Relaxed structures from a DFT study of the aqueous cleavage of the Sc-O bond of ScF2(H2O)-OSc(OH)2(H2O) (a cluster model of Sc2O3) by F⁻; 3 further explicit waters

They can include metastable forms and fragments. Learned potentials proposed many of the starting structures.

The reactants' complex (3 F, 12 H, 8 O and 2 Sc atoms, charge -1, singlet), relaxed in B3LYP-D4 in a continuum of water:
25
pbc="F F F"
O -1.218 -3.161 0.242
Sc -1.052 -1.285 -0.388
O -2.127 -0.405 1.346
O 0.453 -1.634 -1.98
O 0.704 -0.866 0.816
Sc 2.217 0.434 0.286
O -0.895 0.95 -0.993
F 2.797 -0.914 -1.076
F 3.905 0.691 1.194
F -1.249 1.959 1.437
O -2.606 -1.415 -1.63
O 1.248 1.72 1.825
O 1.694 1.717 -1.162
H -0.625 -3.523 0.913
H -3.095 -0.422 1.313
H 0.489 -0.889 1.76
H 1.393 -1.407 -1.744
H -1.095 1.471 -0.175
H 0.034 1.237 -1.211
H -2.924 -0.674 -2.163
H 1.641 2.661 -0.957
H 0.251 1.856 1.703
H 1.63 2.591 2.013
H -1.854 0.56 1.487
H 0.284 -1.252 -2.855

The products' complex (3 F, 12 H, 8 O and 2 Sc atoms, charge -1, singlet), relaxed in B3LYP-D4 in a continuum of water:
25
pbc="F F F"
O -1.114 -0.93 -1.339
Sc -1.267 -1.68 0.541
O 0.607 -1.77 1.224
O -2.178 -3.408 0.469
O -2.161 -0.353 1.737
Sc 1.928 1.442 -1.174
O -0.332 1.633 -1.144
F 1.913 1.991 -3.05
F 3.794 0.884 -1.055
F 2.059 3.223 -0.388
O -0.81 1.906 1.545
O 1.452 -0.662 -1.843
O 1.584 0.672 0.912
H -1.694 -1.206 -2.063
H 1.213 -2.51 1.081
H -3.121 -0.27 1.83
H -2.545 -3.958 1.173
H -0.754 0.739 -1.277
H -0.615 1.9 -0.238
H -1.398 1.104 1.695
H -1.128 2.606 2.133
H 1.942 -1.358 -1.378
H 0.479 -0.884 -1.72
H 1.302 -0.288 1.01
H 0.844 1.177 1.321

An intermediate (3 F, 12 H, 8 O and 2 Sc atoms, charge -1, singlet), relaxed in B3LYP-D4 in a continuum of water:
25
pbc="F F F"
O -2.849 1.271 -1.911
Sc -1.482 0.46 -0.709
O -0.27 0.242 -2.607
O -1.475 -1.548 -0.467
O 0.312 1.228 -0.004
Sc 1.548 0.413 1.555
O 0.637 -1.615 1.08
F 2.292 2.162 2.021
F 2.955 -0.04 0.213
F 2.307 -0.531 3.107
O -2.291 0.869 1.118
O -0.308 0.762 2.748
O 2.116 -0.873 -2.152
H -3.686 1.593 -1.548
H 0.626 -0.183 -2.489
H -1.349 -2.113 -1.242
H -1.155 0.787 2.17
H 0.441 -2.157 1.858
H -0.182 -1.668 0.486
H 2.467 -0.554 -1.281
H -3.125 0.481 1.415
H -0.684 -0.19 -3.369
H -0.483 0.138 3.468
H 0.848 1.7 -0.657
H 2.792 -0.636 -2.803

An intermediate (3 F, 12 H, 8 O and 2 Sc atoms, charge -1, singlet), relaxed in B3LYP-D4 in a continuum of water:
25
pbc="F F F"
O 0.534 1.572 3.366
Sc 0.313 1.239 1.427
O 0.948 2.991 0.732
O -1.687 0.874 1.365
O 0.065 0.671 -0.954
Sc -0.882 -1.355 -1.733
O -0.026 -2.138 0.162
F 0.888 -1.731 -2.531
F -1.607 -0.312 -3.209
F -1.745 -3.042 -2.12
O 2.622 -0.063 -1.263
O 1.557 -0.392 1.215
O -2.519 -0.722 -0.408
H 0.936 2.358 3.757
H 1.007 3.177 -0.215
H -0.327 1.428 -1.42
H -2.217 0.916 2.173
H -0.664 -2.41 0.838
H 2.219 -0.805 -1.763
H 1.021 0.636 -1.232
H 2.43 -0.273 -0.313
H 2.059 -0.693 1.986
H 0.63 -1.511 0.628
H -2.24 -0.058 0.338
H -3.312 -0.357 -0.83

A reactant or product on its own (2 F, 6 H, 5 O and 2 Sc atoms, singlet), relaxed in B3LYP-D4 in a continuum of water:
15
pbc="F F F"
O -2.008 0.339 -2.004
Sc -0.599 0.959 -0.834
O 1.25 0.039 -1.333
O -0.438 2.875 -0.749
O -0.842 0.148 1.045
Sc 0.3 -1.322 1.904
O 1.588 -1.745 0.453
F -0.769 -2.823 2.409
F 1.218 -0.633 3.437
H -2.518 0.845 -2.651
H 2.047 0.574 -1.476
H -1.556 0.522 1.587
H -0.898 3.576 -1.231
H 1.487 -0.715 -0.67
H 1.738 -2.64 0.113

A reactant or product on its own (3 F, 2 H, 1 O and 1 Sc atoms, singlet), relaxed in B3LYP-D4 in a continuum of water:
7
pbc="F F F"
O -0.805 0.965 0.437
Sc 0.476 -0.552 -0.361
F -0.61 -1.623 -1.486
F 1.839 0.326 -1.346
F 1.232 -1.615 1.02
H -0.454 1.735 0.916
H -1.677 0.765 0.82
